Relaxed crystal structures

Ba5As4 (Cmce), relaxed in r2SCAN+rVV10:
{"group": "Cmce", "cell": {"a": 16.849, "b": 8.544, "c": 8.618}, "sites": [["Ba", "4a", 0, 0, 0], ["Ba", "16g", 0.1469, 0.1689, 0.3357], ["As", "8d", 0.198, 0, 0], ["As", "8f", 0, 0.1052, 0.6042]]}

KBa4As3O (I4/mcm), relaxed in r2SCAN+rVV10:
{"group": "I4/mcm", "cell": {"a": 8.365, "c": 15.903}, "sites": [["K", "4c", 0, 0, 0], ["Ba", "16l", 0.1664, 0.6664, 0.1507], ["As", "4a", 0, 0, 0.25], ["As", "8h", 0.3935, 0.8935, 0], ["O", "4b", 0, 0.5, 0.25]]}

NaBa4Sb3O (I4/mcm), relaxed in r2SCAN+rVV10:
{"group": "I4/mcm", "cell": {"a": 8.607, "c": 16.814}, "sites": [["Na", "4c", 0, 0, 0], ["Ba", "16l", 0.1613, 0.6613, 0.1539], ["Sb", "4a", 0, 0, 0.25], ["Sb", "8h", 0.3803, 0.8803, 0], ["O", "4b", 0, 0.5, 0.25]]}

RbBa4Bi3O (I4/mcm), relaxed in r2SCAN+rVV10:
{"group": "I4/mcm", "cell": {"a": 9.101, "c": 16.623}, "sites": [["Rb", "4c", 0, 0, 0], ["Ba", "16l", 0.1552, 0.6552, 0.1558], ["Bi", "4a", 0, 0, 0.25], ["Bi", "8h", 0.3815, 0.8815, 0], ["O", "4b", 0, 0.5, 0.25]]}
